Relaxed structures from a DFT study of these cases:
- an O vacancy near the interface of amorphous HfO2 on amorphous InGaZn4O7
- an O vacancy with added 2 F near the interface of amorphous HfO2 on amorphous InGaZn4O7

They can include metastable forms and reference structures, such as a clean host or a free molecule. Learned potentials proposed many of the starting structures, and made any amorphous part.

A periodic cell (F2Ga11Hf40In11O156Zn44), relaxed in HSE06:
264
Lattice="11 0 0 0 11 0 0 0 26.5684" pbc="T T T"
O 4.386 8.613 0.116
O 10.951 7.106 0.518
O 2.951 6.467 0.629
In 1.52 2.478 0.864
O 6.761 8.96 0.918
O 9.714 9.484 0.891
Zn 0.171 10.767 1.049
Zn 7.323 7.09 1.082
O 6.158 5.537 1.3
O 1.3 4.456 1.374
Zn 2.862 8.353 1.419
Zn 5.788 1.814 1.492
O 5.146 10.968 1.531
O 1.855 9.941 1.56
In 7.975 10.51 1.556
O 10.83 1.568 1.981
Zn 4.394 5.965 1.974
Zn 10.184 7.901 2.159
Zn 3.318 0.025 2.255
O 7.751 1.429 2.283
O 2.613 1.829 2.534
Zn 5.531 9.13 2.502
O 5.251 3.305 2.579
Ga 9.262 2.33 2.738
O 8.852 4.089 2.653
Zn 6.858 4.335 2.69
O 8.441 7.213 2.755
O 4.225 7.784 2.858
Zn 1.441 5.217 3.089
O 3.415 5.418 3.632
O 0.097 6.543 3.61
O 7.087 9.918 3.564
Zn 0.902 1.842 3.678
In 3.663 3.203 3.857
O 10.249 9.191 3.982
In 9.037 5.659 4.085
O 4.031 10.53 4.087
O 1.489 3.61 4.231
Zn 8.218 8.572 4.329
Zn 5.864 0.189 4.404
O 9.914 1.837 4.479
O 7.093 4.864 4.591
Ga 3.625 7.057 4.585
O 2.185 8.361 4.626
Ga 0.397 7.947 4.771
Zn 10.191 10.939 4.832
O 5.197 1.986 4.974
O 1.374 0.403 5.194
Ga 2.761 10.024 5.242
Zn 6.459 3.322 5.48
O 8.266 7.175 5.659
O 5.07 7.403 5.665
Zn 1.007 4.733 5.797
O 10.008 4.947 5.828
Zn 6.509 6.132 6.037
F 3.074 3.046 6.081
Zn 9.619 3.024 6.084
O 2.411 6.039 6.273
O 9.164 10.509 6.391
O 6.123 10.803 6.416
Ga 1.61 1.704 6.526
O 0.115 7.813 6.576
Zn 4.786 1.321 6.751
O 7.837 2.409 6.785
Zn 5.396 8.957 6.77
O 0.494 3.066 6.912
O 5.454 4.5 6.86
O 3.3 9.403 6.943
Ga 7.765 0.498 7.024
Zn 3.628 4.894 7.253
In 9.45 6.53 7.308
O 2.985 1.003 7.495
Zn 2.045 7.616 7.544
Zn 10.351 9.432 7.486
F 0.253 0.641 7.737
O 7.67 5.523 8.031
In 6.644 3.672 8.421
O 6.331 8.335 8.406
O 5.3 2.044 8.505
Ga 2.676 10.422 8.493
O 1.169 9.316 8.643
Zn 0.674 3.936 8.703
O 10.684 5.585 8.735
O 7.68 0.272 8.827
O 9.381 8.333 8.822
O 2.659 4.12 8.869
O 3.287 7.114 9.048
Zn 3.396 2.341 9.235
Zn 4.648 8.369 9.546
Zn 5.735 0.546 9.648
Ga 0.328 1.004 9.587
In 6.755 6.482 9.62
O 4.177 10.255 9.645
In 7.71 9.349 9.835
O 2.094 0.788 9.883
O 10.756 2.667 9.853
O 5.345 4.945 10.01
O 7.38 3.171 10.423
In 3.297 5.546 10.403
In 10.932 8.976 10.365
O 10.123 10.923 10.353
Zn 8.218 1.383 10.478
Ga 10.271 5.967 10.452
O 8.434 6.167 10.902
O 6.09 8.004 10.908
O 4.123 2.101 11.06
O 0.533 7.152 11.064
O 6.896 10.996 11.139
Zn 5.576 3.415 11.357
O 8.957 8.92 11.522
In 3.344 10.995 11.573
Zn 8.421 4.322 11.657
O 10.412 4.618 11.729
Zn 10.765 2.711 11.819
O 1.598 9.789 11.889
O 2.303 4.621 12.02
O 3.745 6.881 12.139
Zn 2.093 7.944 12.154
O 9.09 1.642 12.303
Zn 9.418 10.678 12.253
Zn 2.76 2.71 12.379
Zn 8.313 7.423 12.569
Ga 5.179 7.961 12.619
O 4.71 9.746 12.611
O 1.035 1.849 12.957
Zn 6.365 10.803 12.98
Zn 0.538 5.503 13.084
O 5.157 4.042 13.167
O 3.715 0.953 13.471
O 6.566 7.05 13.455
O 8.184 4.128 13.575
Zn 3.492 5.175 13.567
Zn 1.05 10.893 13.707
O 6.544 1.644 13.799
O 1.401 7.151 13.771
Ga 8.268 2.301 13.882
O 9.572 6.684 13.895
O 10.216 10.005 13.876
Zn 6.489 5.106 14.004
Zn 10.761 8.155 14.346
O 7.184 9.61 14.298
O 2.96 3.24 14.369
O 10.932 4.281 14.63
Zn 4.08 10.284 14.639
Hf 4.805 2.27 14.673
O 4.532 8.23 14.741
O 2.183 9.741 14.882
Hf 1.155 2.719 14.976
O 9.307 1.541 15.187
Hf 9.287 5.278 15.358
O 3.111 5.778 15.421
Hf 2.588 7.731 15.422
Hf 8.757 10.345 15.387
Hf 6.527 7.865 15.547
O 0.993 0.886 15.594
O 7.282 5.913 15.633
O 4.777 0.719 16.018
O 5.109 3.795 16.029
O 8.491 8.364 16.119
O 8.201 3.775 16.233
O 0.661 7.945 16.161
O 7.548 0.474 16.557
O 10.275 10.006 16.614
O 1.843 3.337 16.794
Hf 1.324 10.298 16.867
O 5.386 6.588 17.014
O 5.887 9.122 17.02
Hf 3.392 4.661 17.107
O 9.829 6.04 17.138
Hf 8.735 2.086 17.23
O 2.915 8.797 17.181
Hf 6.602 4.725 17.379
Hf 10.121 8.048 17.476
Hf 5.852 0.093 17.669
O 10.251 3.521 18.048
O 1.95 0.725 18.073
Hf 4.482 7.946 18.185
O 10.153 1.042 18.294
O 7.241 2.87 18.327
O 2.98 6.248 18.306
Hf 0.909 2.324 18.506
O 4.882 4.276 18.486
O 0.346 9.41 18.639
O 7.68 5.817 18.739
O 8.762 8.674 18.917
O 7.492 0.298 19.014
O 4.73 9.899 18.962
O 5.091 1.498 19.206
O 2.316 3.815 19.198
Hf 9.551 5.106 19.183
O 0.305 6.879 19.321
Hf 9.357 10.616 19.567
O 5.639 7.443 19.83
Hf 4.182 3.235 20.072
Hf 1.845 5.687 20.071
Hf 7.2 1.989 20.323
Hf 7.665 7.702 20.295
O 8.652 3.631 20.366
Hf 1.068 8.776 20.371
O 0.629 2.004 20.506
O 2.753 7.574 20.622
O 2.394 10.318 20.566
Hf 4.351 10.979 20.554
O 10.947 4.683 20.709
O 8.979 1.122 20.846
O 8.982 6.404 20.919
O 10.872 10.343 21.046
O 5.887 3.42 21.097
O 3.325 1.676 21.166
O 3.56 4.989 21.176
O 8.349 9.515 21.279
O 6.151 0.521 21.429
Hf 10.011 2.735 21.557
Hf 4.69 7.39 21.665
Hf 1.577 0.723 21.831
O 4.709 9.449 21.886
O 10.954 7.984 22.052
O 6.707 7.99 22.157
O 1.401 5.936 22.297
Hf 10.22 5.893 22.449
O 5.736 5.886 22.63
O 7.835 2.534 22.651
Hf 6.583 10.043 22.718
Hf 9.881 9.863 22.84
O 10.843 1.157 22.937
O 1.724 3.248 22.967
Hf 6.532 4.07 22.96
O 1.617 9.72 22.993
Hf 2.948 4.67 23.119
O 10.287 3.945 23.167
O 8.266 5.491 23.422
O 3.567 7.291 23.352
Hf 1.538 7.707 23.443
O 8.278 10.888 23.542
O 4.614 3.482 23.625
O 2.375 0.984 23.765
O 8.834 8.271 23.775
Hf 7.106 7.079 24.086
O 5.723 0.592 24.223
Hf 0.53 2.465 24.494
O 10.959 6.725 24.453
O 6.05 8.893 24.498
Hf 7.747 1.499 24.645
O 10.775 9.676 24.734
Hf 4.059 1.877 24.845
O 2.465 5.677 24.828
O 7.171 3.57 24.949
Zn 9.124 4.136 24.863
Hf 1.841 10.429 24.976
O 9.534 2.094 25.091
O 5.598 6.117 25.24
O 2.143 8.411 25.264
Hf 3.909 7.159 25.458
O 2.39 2.89 25.592
Hf 9.85 8.098 25.629
O 3.66 0.02 25.746
O 10.967 4.121 25.677
O 8.187 7.007 25.896
O 0.83 0.868 26.048
Hf 5.552 10.18 26.065
Zn 5.902 4.392 26.248
O 7.298 0.344 26.282
Hf 1.083 5.636 26.343
O 5.113 2.584 26.37

A periodic cell (F2Ga11Hf40In11O156Zn44), relaxed in HSE06:
264
Lattice="11 0 0 0 11 0 0 0 26.5684" pbc="T T T"
O 4.371 8.563 0.166
O 10.941 7.07 0.535
O 2.899 6.429 0.713
In 1.453 2.463 0.844
O 6.763 8.912 0.926
O 9.713 9.451 0.873
Zn 7.341 7.046 1.094
Zn 0.173 10.723 1.057
O 6.176 5.487 1.323
Zn 5.917 1.732 1.411
O 1.194 4.419 1.454
Zn 2.862 8.329 1.482
O 5.16 10.923 1.526
O 1.859 9.92 1.596
In 7.982 10.452 1.581
O 10.883 1.513 2.033
Zn 4.44 5.953 1.989
Zn 3.334 0.041 2.186
Zn 10.173 7.892 2.161
O 7.842 1.356 2.354
O 2.626 1.868 2.479
Zn 5.52 9.077 2.518
O 5.402 3.181 2.563
O 8.918 4.041 2.676
Zn 6.94 4.293 2.692
Ga 9.333 2.286 2.823
O 8.459 7.159 2.764
Zn 1.575 5.46 2.939
O 4.23 7.703 2.918
O 3.387 5.287 3.604
O 0.148 6.529 3.6
O 7.07 9.859 3.571
Zn 1.034 1.698 3.696
In 3.814 3.09 3.801
O 10.249 9.16 3.945
O 4.024 10.565 4.029
In 9.09 5.613 4.104
Zn 8.234 8.54 4.338
Zn 5.857 0.164 4.407
O 10.067 1.866 4.545
O 7.13 4.839 4.596
O 2.209 8.332 4.599
Ga 3.606 6.957 4.665
Ga 0.417 7.951 4.755
Zn 10.249 10.914 4.843
O 5.184 2.004 5.044
O 2.023 2.998 4.958
O 1.318 0.25 5.191
Ga 2.775 10.005 5.186
Zn 6.507 3.312 5.521
O 8.337 7.128 5.648
O 5.082 7.329 5.703
O 10.14 4.907 5.805
Zn 1.129 4.655 5.911
O 2.482 6.05 6.149
Zn 6.576 6.104 6.066
Zn 9.674 3.01 6.247
Ga 1.575 1.742 6.389
O 9.19 10.467 6.362
O 6.144 10.773 6.376
O 0.148 7.808 6.555
O 7.848 2.37 6.743
Zn 4.863 1.274 6.806
Zn 5.391 8.921 6.796
O 5.452 4.484 6.88
O 3.348 9.477 6.891
Ga 7.799 0.462 6.993
O 0.534 3.081 7.1
In 9.511 6.521 7.311
O 3.007 1.158 7.354
Zn 3.819 5.344 7.448
Zn 2.042 7.689 7.5
Zn 10.412 9.455 7.494
F 0.329 0.62 7.743
O 7.704 5.507 7.989
O 6.327 8.292 8.39
Ga 2.698 10.489 8.418
In 6.627 3.681 8.469
O 5.324 2.019 8.557
O 1.256 9.256 8.594
O 3.468 6.974 8.729
O 7.642 0.172 8.771
Zn 0.812 4.023 8.835
O 2.8 4.228 8.824
O 10.706 5.579 8.758
O 9.438 8.341 8.81
F 9.658 2.253 9.106
Zn 3.376 2.372 9.173
Zn 5.789 0.459 9.617
Ga 0.338 1.25 9.57
In 6.79 6.519 9.57
Zn 4.63 8.337 9.625
O 4.216 10.235 9.593
O 2.134 0.703 9.746
In 7.774 9.341 9.837
O 5.378 5.015 10.031
O 10.26 0.04 10.387
Zn 8.259 1.445 10.357
O 0.861 2.828 10.372
In 3.34 5.62 10.382
In 0.018 9.1 10.352
O 7.305 3.212 10.476
Ga 10.281 6.06 10.453
O 8.445 6.223 10.872
O 6.284 8.092 10.9
O 0.577 7.229 11.005
O 6.995 0.06 11.129
O 3.983 2.204 11.07
Zn 5.51 3.421 11.379
In 3.348 0.083 11.534
O 9.059 8.975 11.512
Zn 8.381 4.389 11.638
O 3.789 7.351 11.561
O 10.381 4.698 11.732
Zn 10.667 2.782 11.931
O 1.601 9.903 11.927
Zn 2.385 2.878 12.005
O 2.375 4.859 12.108
Zn 2.09 8.045 12.123
Zn 9.453 10.766 12.215
O 9.067 1.724 12.286
Zn 8.303 7.492 12.526
Ga 5.224 8.066 12.523
O 4.764 9.841 12.558
Zn 6.402 10.866 12.946
O 0.99 1.905 13.054
Zn 0.518 5.588 13.084
O 5.136 4.069 13.196
O 6.531 7.079 13.409
O 3.693 0.93 13.495
O 8.177 4.181 13.572
O 1.431 7.23 13.727
Zn 1.072 10.95 13.712
O 6.519 1.68 13.79
Zn 3.45 4.994 13.759
Ga 8.23 2.35 13.865
O 9.568 6.742 13.874
O 10.207 10.075 13.873
Zn 6.472 5.144 13.981
Zn 10.758 8.223 14.301
O 7.163 9.625 14.281
O 2.913 3.212 14.406
Hf 4.741 2.252 14.645
O 10.927 4.344 14.632
Zn 4.07 10.295 14.596
O 4.484 8.229 14.654
O 2.164 9.793 14.931
Hf 1.112 2.744 15.009
O 9.267 1.578 15.17
Hf 9.265 5.323 15.338
Hf 2.563 7.764 15.411
Hf 8.736 10.373 15.361
O 3.047 5.8 15.487
Hf 6.497 7.889 15.504
O 7.255 5.944 15.611
O 0.932 0.926 15.672
O 4.763 0.739 16.032
O 5.063 3.814 16.042
O 0.619 7.962 16.128
O 8.453 8.381 16.1
O 8.192 3.813 16.238
O 7.539 0.479 16.563
O 10.23 10.024 16.616
O 1.822 3.356 16.845
Hf 1.287 10.31 16.881
O 5.358 6.581 17.005
O 5.835 9.125 16.974
O 9.8 6.053 17.142
Hf 8.73 2.104 17.209
Hf 3.375 4.658 17.156
O 2.882 8.765 17.197
Hf 6.571 4.719 17.359
Hf 10.067 8.064 17.438
Hf 5.833 0.088 17.655
O 1.937 0.707 18.113
O 10.234 3.521 18.055
Hf 4.465 7.93 18.181
O 10.123 1.043 18.305
O 7.221 2.843 18.31
O 2.989 6.237 18.386
Hf 0.895 2.31 18.515
O 4.878 4.256 18.517
O 0.299 9.392 18.634
O 7.653 5.8 18.75
O 8.732 8.644 18.921
O 7.463 0.252 19.023
O 4.731 9.875 18.96
O 5.082 1.477 19.225
O 2.305 3.789 19.248
Hf 9.523 5.088 19.192
O 0.317 6.859 19.375
Hf 9.336 10.594 19.556
O 5.606 7.415 19.845
Hf 4.171 3.209 20.095
Hf 1.834 5.66 20.12
Hf 7.178 1.95 20.302
Hf 7.638 7.665 20.296
O 8.625 3.596 20.367
Hf 1.034 8.733 20.364
O 0.604 1.976 20.52
O 2.376 10.277 20.555
Hf 4.335 10.939 20.557
O 10.911 4.656 20.734
O 2.707 7.546 20.718
O 8.951 1.085 20.852
O 8.959 6.376 20.933
O 10.849 10.301 21.05
O 5.883 3.376 21.118
O 3.309 1.634 21.178
O 3.573 4.979 21.212
O 8.326 9.479 21.292
O 6.134 0.485 21.44
Hf 9.98 2.699 21.566
Hf 4.671 7.341 21.684
Hf 1.56 0.679 21.819
O 4.686 9.408 21.899
O 10.936 7.946 22.071
O 6.686 7.949 22.17
O 1.384 5.885 22.338
Hf 10.205 5.854 22.459
O 7.845 2.493 22.682
O 5.736 5.846 22.669
Hf 6.559 10.005 22.723
Hf 9.85 9.815 22.834
O 10.828 1.117 22.937
O 1.736 3.23 22.987
Hf 6.531 4.023 22.972
O 1.634 9.685 22.992
O 10.287 3.898 23.189
Hf 2.961 4.649 23.154
O 8.262 5.443 23.437
O 3.559 7.211 23.39
Hf 1.538 7.681 23.434
O 4.614 3.437 23.642
O 8.258 10.83 23.575
O 2.343 0.957 23.774
O 8.825 8.21 23.78
Hf 7.087 7.032 24.096
O 5.714 0.544 24.243
Hf 0.53 2.417 24.476
O 10.972 6.675 24.483
O 6.04 8.847 24.517
Hf 7.741 1.46 24.656
O 10.773 9.62 24.718
Hf 4.045 1.835 24.854
Zn 9.117 4.082 24.872
O 2.478 5.605 24.901
O 7.164 3.529 24.971
Hf 1.827 10.389 24.972
O 9.529 2.042 25.099
O 5.575 6.086 25.279
O 2.141 8.37 25.267
Hf 3.878 7.111 25.502
O 2.378 2.845 25.606
Hf 9.844 8.052 25.626
O 10.961 4.052 25.715
O 3.648 10.967 25.751
O 8.185 6.956 25.902
O 0.811 0.817 26.052
Hf 5.543 10.13 26.077
O 7.257 0.356 26.341
Zn 5.889 4.352 26.26
O 5.097 2.548 26.372
Hf 1.044 5.589 26.351
